Relaxed structures: P-1 HfZrO4(001) [baddeleyite (001)] on R-3m GeSb2Te4(0001)

3 cells of HfZrO4(001) on 5 of GeSb2Te4(0001), with [110] along [10-10]; the film is strained by +1.2% and −2.6% in the plane and +0.7% along its normal. The learned potential PET-MAD placed the film on the substrate, for up to three pairs of terminations. DFT then relaxed up to 6 Å on each side of the interface, with the rest of the substrate held and the rest of the film rigid, and the same atoms of each slab alone.

The strained slab of P-1 HfZrO4(001) [baddeleyite (001)] alone (24 Hf, 96 O and 24 Zr atoms), relaxed in r2SCAN+rVV10:
144
Lattice="0 7.3783 0 -10.6496 -3.6891 0 0 0 33.6" pbc="T T F"
O -6.453 -0.733 6.513
O -10.003 2.956 6.513
O -2.903 2.956 6.513
O -10.146 -0.522 6.812
O -3.047 -0.522 6.812
O -6.596 3.167 6.812
Zr -8.206 -0.739 7.433
Zr -4.656 2.95 7.433
Zr -1.106 6.639 7.433
Hf -4.812 -0.673 7.706
Hf -8.362 3.016 7.706
Hf -1.262 3.016 7.706
O -8.151 1.079 8.196
O -1.051 1.079 8.196
O -4.601 4.768 8.196
O -8.672 -2.436 8.582
O -5.122 1.253 8.582
O -1.573 4.942 8.582
O -6.682 -0.853 9.111
O -10.231 2.836 9.111
O -3.132 2.836 9.111
O -3.704 -0.65 9.606
O -7.254 3.039 9.606
O -0.154 3.039 9.606
Hf -10.45 -2.665 9.998
Hf -6.901 1.024 9.998
Hf -3.351 4.713 9.998
Zr -7.117 -2.454 10.388
Zr -3.567 1.235 10.388
Zr -0.017 4.924 10.388
O -8.715 0.883 10.803
O -1.615 0.883 10.803
O -5.165 4.573 10.803
O -8.984 -2.074 11.358
O -5.435 1.615 11.359
O -1.885 5.304 11.359
O -6.801 -0.541 11.673
O -10.351 3.148 11.673
O -3.251 3.148 11.673
O -10.622 0.232 12.335
O -3.522 0.232 12.335
O -7.072 3.921 12.335
Zr -8.667 -0.219 12.65
Zr -1.567 -0.219 12.65
Zr -5.117 3.47 12.65
Hf -5.367 0.011 13.085
Hf -8.917 3.7 13.085
Hf -1.817 3.701 13.085
O -8.462 1.708 13.363
O -1.362 1.708 13.363
O -4.912 5.397 13.363
O -9.217 -1.766 14.046
O -5.667 1.923 14.046
O -2.118 5.612 14.046
O -7.178 -0.27 14.295
O -3.628 3.419 14.295
O -0.078 7.109 14.295
O -4.38 -0.053 14.975
O -7.93 3.636 14.975
O -0.83 3.636 14.975
Hf -7.476 1.642 15.256
Hf -0.376 1.642 15.256
Hf -3.926 5.332 15.256
Zr -7.727 -1.814 15.692
Zr -4.177 1.876 15.692
Zr -0.627 5.565 15.692
O -9.323 1.421 16.003
O -2.223 1.421 16.003
O -5.773 5.11 16.003
O -9.594 -1.471 16.693
O -6.045 2.219 16.693
O -2.495 5.908 16.693
O -7.393 0.066 16.91
O -0.293 0.066 16.91
O -3.843 3.755 16.91
O -4.113 0.862 17.596
O -7.663 4.551 17.596
O -0.563 4.551 17.596
Zr -9.257 0.41 17.912
Zr -2.158 0.41 17.912
Zr -5.707 4.099 17.912
Hf -9.508 -3.048 18.346
Hf -5.958 0.641 18.346
Hf -2.408 4.33 18.346
O -5.503 -1.352 18.624
O -9.053 2.337 18.624
O -1.953 2.337 18.624
O -9.808 -1.137 19.308
O -6.258 2.553 19.308
O -2.708 6.242 19.308
O -7.768 0.36 19.556
O -0.668 0.36 19.556
O -4.218 4.049 19.556
O -4.97 0.577 20.236
O -8.52 4.266 20.236
O -1.421 4.266 20.236
Hf -4.517 -1.417 20.517
Hf -8.067 2.272 20.517
Hf -0.967 2.272 20.517
Zr -8.318 -1.184 20.953
Zr -4.768 2.505 20.953
Zr -1.218 6.194 20.953
O -6.363 -1.639 21.265
O -9.913 2.05 21.265
O -2.813 2.05 21.265
O -10.183 -0.862 21.929
O -3.083 -0.862 21.929
O -6.633 2.827 21.929
O -8.003 0.675 22.241
O -0.903 0.675 22.241
O -4.453 4.364 22.241
O -8.271 -2.29 22.795
O -4.722 1.399 22.795
O -1.172 5.088 22.795
Zr -9.868 1.051 23.218
Zr -2.768 1.051 23.218
Zr -6.318 4.74 23.218
Hf -10.087 -2.427 23.604
Hf -6.537 1.262 23.604
Hf -2.987 4.951 23.604
O -6.194 -0.755 24.004
O -9.744 2.934 24.004
O -2.644 2.934 24.004
O -10.315 -0.549 24.489
O -3.215 -0.549 24.489
O -6.765 3.14 24.489
O -8.321 1.031 25.021
O -1.221 1.032 25.021
O -4.771 4.721 25.021
O -8.843 -2.481 25.403
O -5.293 1.208 25.403
O -1.743 4.897 25.403
Hf -5.082 -0.731 25.899
Hf -8.632 2.958 25.899
Hf -1.532 2.958 25.899
Zr -8.781 -0.663 26.165
Zr -5.231 3.026 26.165
Zr -1.682 6.715 26.165
O -6.849 -0.87 26.806
O -10.399 2.819 26.806
O -3.3 2.819 26.806
O -10.533 -0.667 27.092
O -3.433 -0.667 27.092
O -6.983 3.022 27.092

The interface (10 Ge, 24 Hf, 96 O, 20 Sb, 40 Te and 24 Zr atoms), relaxed in r2SCAN+rVV10:
214
Lattice="0 7.3783 0 -10.6496 -3.6891 0 0 0 60.48" pbc="T T F"
Te -10.648 -1.229 6.58
Te -6.388 -1.229 6.58
Te -8.518 2.46 6.58
Te -4.258 2.46 6.58
Te -2.128 6.149 6.58
Sb -8.514 -2.457 8.279
Sb -10.644 1.232 8.279
Sb -6.384 1.232 8.279
Sb -2.124 1.232 8.279
Sb -4.254 4.921 8.279
Te -10.648 -3.687 10.289
Te -8.518 0.002 10.289
Te -4.259 0.002 10.289
Te -6.389 3.692 10.289
Te -2.129 3.692 10.289
Ge -6.39 -1.23 11.945
Ge -8.52 2.459 11.945
Ge -4.26 2.459 11.945
Ge 0 2.459 11.945
Ge -2.13 6.149 11.945
Te -8.52 -2.459 13.634
Te -6.39 1.23 13.634
Te -2.13 1.23 13.634
Te -4.26 4.919 13.634
Te 0 4.919 13.634
Sb -8.52 0 15.643
Sb -4.26 0 15.643
Sb 0 0 15.643
Sb -6.39 3.689 15.643
Sb -2.13 3.689 15.643
Te -6.39 -1.23 17.343
Te -8.52 2.459 17.343
Te -4.26 2.459 17.343
Te 0 2.459 17.343
Te -2.13 6.149 17.343
Te -8.52 -2.459 20.298
Te -6.39 1.23 20.298
Te -2.13 1.23 20.298
Te -4.26 4.919 20.298
Te 0 4.919 20.298
Sb -8.52 0 21.998
Sb -4.26 0 21.998
Sb 0 0 21.998
Sb -6.39 3.689 21.998
Sb -2.13 3.689 21.998
Te -6.39 -1.23 24.007
Te -8.52 2.459 24.007
Te -4.26 2.459 24.007
Te 0 2.459 24.007
Te -2.13 6.149 24.007
Ge -8.52 -2.459 25.695
Ge -6.39 1.23 25.695
Ge -2.13 1.23 25.695
Ge -4.26 4.919 25.695
Ge 0 4.919 25.695
Te -10.643 3.659 27.347
Te -8.513 -0.013 27.362
Te -4.28 0.002 27.402
Te -6.374 3.708 27.379
Te -2.155 3.69 27.359
Sb -6.435 -1.127 29.394
Sb -8.549 2.529 29.381
Sb -0.007 2.501 29.354
Sb -4.233 2.554 29.398
Sb -2.091 6.244 29.362
Te -10.611 1.198 31.011
Te -4.247 4.997 31.034
Te -8.629 -2.459 31.074
Te -6.383 1.3 31.096
Te -2.109 1.261 31.082
O -7.498 -0.784 33.364
O -3.936 2.893 33.368
O -0.385 6.704 33.352
O -4.168 -0.597 33.711
O -7.697 3.053 33.705
O -0.636 3.131 33.692
Hf -7.426 1.046 34.211
Hf -0.37 1.144 34.201
Hf -3.906 4.744 34.195
Zr -7.57 -2.481 34.498
Zr -4.007 1.226 34.513
Zr -0.447 4.989 34.499
O -9.181 1.014 35.017
O -5.642 4.696 35.021
O -2.082 1.038 35.063
O -9.457 -2.079 35.412
O -5.891 1.595 35.437
O -2.345 5.314 35.383
O -7.314 -0.508 35.921
O -3.763 3.204 35.924
O -0.21 6.853 35.927
O -7.577 3.845 36.447
O -0.475 3.857 36.436
O -4.017 0.148 36.463
Zr -9.154 -0.252 36.843
Zr -2.049 -0.259 36.852
Zr -5.601 3.436 36.852
Hf -5.824 -0.063 37.27
Hf -9.375 3.622 37.271
Hf -2.267 3.619 37.269
O -9.008 1.641 37.615
O -1.907 1.641 37.622
O -5.463 5.33 37.616
O -9.709 -1.835 38.185
O -6.159 1.856 38.192
O -2.606 5.537 38.185
O -7.67 -0.327 38.524
O -4.119 3.361 38.525
O -0.569 7.051 38.527
O -4.851 -0.116 39.182
O -8.401 3.573 39.182
O -1.301 3.573 39.182
Hf -7.947 1.579 39.463
Hf -0.848 1.579 39.463
Hf -4.397 5.268 39.463
Zr -8.198 -1.877 39.898
Zr -4.648 1.812 39.898
Zr -1.099 5.501 39.898
O -9.794 1.358 40.21
O -2.694 1.358 40.21
O -6.244 5.047 40.21
O -10.066 -1.534 40.899
O -6.516 2.155 40.899
O -2.966 5.844 40.899
O -7.864 0.002 41.117
O -0.764 0.002 41.117
O -4.314 3.692 41.117
O -4.584 0.798 41.803
O -8.134 4.487 41.803
O -1.034 4.487 41.803
Zr -9.728 0.347 42.119
Zr -2.629 0.347 42.119
Zr -6.179 4.036 42.119
Hf -9.979 -3.112 42.553
Hf -6.429 0.578 42.553
Hf -2.879 4.267 42.553
O -5.974 -1.415 42.831
O -9.524 2.274 42.831
O -2.424 2.274 42.831
O -10.279 -1.2 43.514
O -6.729 2.489 43.514
O -3.179 6.178 43.514
O -8.239 0.296 43.763
O -1.139 0.296 43.763
O -4.689 3.986 43.763
O -5.442 0.514 44.443
O -8.992 4.203 44.443
O -1.892 4.203 44.443
Hf -4.988 -1.481 44.724
Hf -8.538 2.209 44.724
Hf -1.438 2.209 44.724
Zr -8.789 -1.247 45.16
Zr -5.239 2.442 45.16
Zr -1.689 6.131 45.16
O -6.835 -1.702 45.471
O -10.384 1.987 45.471
O -3.285 1.987 45.471
O -3.556 -0.904 46.161
O -7.106 2.785 46.161
O -0.007 2.785 46.161
O -8.455 0.632 46.378
O -1.355 0.632 46.378
O -4.905 4.321 46.378
O -8.724 -2.261 47.064
O -5.174 1.428 47.064
O -1.624 5.117 47.064
Zr -10.319 0.976 47.38
Zr -3.219 0.976 47.38
Zr -6.769 4.666 47.38
Hf -10.569 -2.482 47.814
Hf -7.019 1.207 47.814
Hf -3.469 4.896 47.814
O -6.564 -0.786 48.092
O -10.114 2.904 48.092
O -3.015 2.904 48.092
O -3.74 -0.578 48.744
O -7.29 3.111 48.744
O -0.19 3.111 48.744
O -8.808 0.94 49.095
O -1.708 0.94 49.095
O -5.258 4.629 49.095
O -9.478 -2.538 49.642
O -5.929 1.151 49.642
O -2.379 4.84 49.642
Hf -5.592 -0.839 50.016
Hf -9.142 2.85 50.016
Hf -2.042 2.85 50.016
Zr -9.354 -0.653 50.418
Zr -2.254 -0.653 50.418
Zr -5.804 3.036 50.418
O -7.385 -0.998 50.873
O -3.835 2.691 50.873
O -0.285 6.38 50.873
O -4.085 -0.399 51.34
O -7.634 3.29 51.34
O -0.535 3.29 51.34
O -9.094 1.217 51.873
O -1.994 1.217 51.873
O -5.544 4.906 51.873
O -9.313 -1.941 52.225
O -5.763 1.748 52.225
O -2.213 5.437 52.225
Zr -7.412 -2.125 52.82
Zr -3.862 1.564 52.82
Zr -0.312 5.253 52.82
Hf -7.51 1.711 53.043
Hf -0.41 1.711 53.043
Hf -3.96 5.4 53.043
O -7.313 -0.27 53.641
O -3.763 3.419 53.641
O -0.213 7.108 53.641
O -3.942 -0.173 53.926
O -7.492 3.516 53.926
O -0.392 3.516 53.926

The strained slab of P-1 HfZrO4(001) [baddeleyite (001)] alone (24 Hf, 96 O and 24 Zr atoms), relaxed in r2SCAN+rVV10:
144
Lattice="0 7.3783 0 -10.6496 -3.6891 0 0 0 33.6" pbc="T T F"
O -7.468 -0.768 6.517
O -3.865 3.217 6.521
O -0.437 6.526 6.51
O -4.18 -0.388 6.752
O -0.53 2.943 6.797
O -7.687 3.055 6.831
Hf -3.944 5.055 7.329
Hf -0.341 0.949 7.398
Hf -7.45 1.025 7.4
Zr -7.551 -2.49 7.638
Zr -3.977 1.473 7.619
Zr -0.485 4.783 7.595
O -9.221 1.002 8.171
O -2.096 1.029 8.182
O -5.623 4.784 8.227
O -5.873 1.655 8.529
O -2.368 5.287 8.541
O -9.417 -2.129 8.578
O -7.321 -0.443 9.086
O -3.769 3.094 9.146
O -0.234 6.886 9.086
O -4.04 0.11 9.547
O -7.568 3.808 9.589
O -0.501 3.796 9.562
Zr -9.167 -0.248 10.008
Zr -2.078 -0.248 9.999
Zr -5.601 3.434 10.016
Hf -5.805 -0.07 10.428
Hf -9.377 3.63 10.421
Hf -2.287 3.611 10.439
O -9.035 1.639 10.775
O -1.933 1.631 10.791
O -5.479 5.33 10.792
O -9.714 -1.834 11.34
O -6.156 1.849 11.34
O -2.613 5.541 11.336
O -7.68 -0.324 11.684
O -4.127 3.372 11.702
O -0.572 7.053 11.686
O -4.851 -0.112 12.342
O -8.401 3.577 12.342
O -1.301 3.577 12.342
Hf -7.947 1.583 12.623
Hf -0.847 1.582 12.623
Hf -4.397 5.272 12.623
Zr -8.198 -1.873 13.058
Zr -4.648 1.816 13.058
Zr -1.098 5.505 13.058
O -9.793 1.361 13.37
O -2.694 1.361 13.37
O -6.244 5.05 13.37
O -10.065 -1.53 14.06
O -6.515 2.159 14.06
O -2.966 5.848 14.06
O -7.864 0.006 14.277
O -0.764 0.006 14.277
O -4.314 3.695 14.277
O -4.583 0.802 14.963
O -8.133 4.491 14.963
O -1.034 4.491 14.963
Zr -9.728 0.35 15.279
Zr -2.628 0.35 15.279
Zr -6.178 4.039 15.279
Hf -9.978 -3.108 15.713
Hf -6.429 0.581 15.713
Hf -2.879 4.27 15.713
O -5.974 -1.412 15.991
O -9.524 2.277 15.991
O -2.424 2.277 15.991
O -10.279 -1.196 16.675
O -6.729 2.493 16.675
O -3.179 6.182 16.675
O -8.239 0.3 16.923
O -1.139 0.3 16.923
O -4.689 3.989 16.923
O -5.441 0.517 17.603
O -8.991 4.206 17.603
O -1.891 4.206 17.603
Hf -4.988 -1.477 17.884
Hf -8.537 2.212 17.884
Hf -1.438 2.212 17.884
Zr -8.789 -1.244 18.32
Zr -5.239 2.445 18.32
Zr -1.689 6.135 18.32
O -6.834 -1.698 18.631
O -10.384 1.991 18.631
O -3.284 1.991 18.631
O -3.556 -0.901 19.321
O -7.106 2.788 19.321
O -0.006 2.788 19.321
O -8.454 0.635 19.538
O -1.355 0.635 19.538
O -4.904 4.325 19.538
O -8.724 -2.258 20.224
O -5.174 1.431 20.224
O -1.624 5.121 20.224
Zr -10.319 0.98 20.54
Zr -3.219 0.98 20.54
Zr -6.769 4.669 20.54
Hf -10.569 -2.478 20.974
Hf -7.019 1.211 20.974
Hf -3.469 4.9 20.974
O -6.564 -0.782 21.252
O -10.114 2.907 21.252
O -3.014 2.907 21.252
O -3.74 -0.574 21.904
O -7.289 3.115 21.904
O -0.19 3.115 21.904
O -8.808 0.943 22.256
O -1.708 0.943 22.256
O -5.258 4.632 22.256
O -9.478 -2.534 22.802
O -5.928 1.155 22.802
O -2.378 4.844 22.802
Hf -5.591 -0.835 23.176
Hf -9.141 2.854 23.176
Hf -2.042 2.854 23.176
Zr -9.354 -0.65 23.578
Zr -2.254 -0.65 23.578
Zr -5.804 3.039 23.578
O -7.384 -0.995 24.033
O -3.835 2.695 24.033
O -0.285 6.384 24.033
O -4.084 -0.395 24.5
O -7.634 3.294 24.5
O -0.534 3.294 24.5
O -9.094 1.22 25.033
O -1.994 1.22 25.033
O -5.544 4.909 25.033
O -9.313 -1.938 25.385
O -5.763 1.752 25.385
O -2.213 5.441 25.385
Zr -7.412 -2.122 25.98
Zr -3.862 1.567 25.98
Zr -0.312 5.256 25.98
Hf -7.509 1.714 26.203
Hf -0.41 1.714 26.203
Hf -3.959 5.403 26.203
O -7.313 -0.267 26.801
O -3.763 3.422 26.801
O -0.213 7.111 26.801
O -3.942 -0.17 27.086
O -7.492 3.519 27.086
O -0.392 3.519 27.086
